Relaxed surfaces of CuSe2Zr2N2 (P2/m)

Miller indices refer to the conventional cell with roughly a = 6.3 Å, b = 3.6 Å, c = 10.2 Å, beta = 101.0°. A slab's termination, or an adsorbate's site, needn't be the most stable one. Unless it was free, the lattice is the bulk crystal's, which may come from another functional.

A (001) slab (4 Cu, 8 N, 8 Se and 8 Zr atoms), relaxed in PBEsol:
28
Lattice="3.6067 0 0 0 6.2702 0 0 0 33.614" pbc="T T F"
Se 1.803 1.334 8.254
Se 0 3.988 8.431
Cu 0 6.241 8.509
Zr 0 2.071 10.53
Zr 1.803 5.1 10.481
N 0 6.217 10.862
N 1.803 3.066 11.002
N 0 2.02 12.7
N 1.803 5.166 12.653
Zr 0 6.212 13.059
Zr 1.803 3.062 13.168
Se 0 4.218 15.122
Se 1.803 0.859 15.17
Cu 0 2.053 16.095
Cu 0 4.217 17.519
Se 1.803 5.411 18.444
Se 0 2.052 18.492
Zr 1.803 3.208 20.446
Zr 0 0.058 20.555
N 0 4.25 20.914
N 1.803 1.105 20.961
N 1.803 3.204 22.612
N 0 0.053 22.752
Zr 1.803 1.17 23.133
Zr 0 4.199 23.084
Cu 0 0.029 25.105
Se 0 2.282 25.183
Se 1.803 4.936 25.36
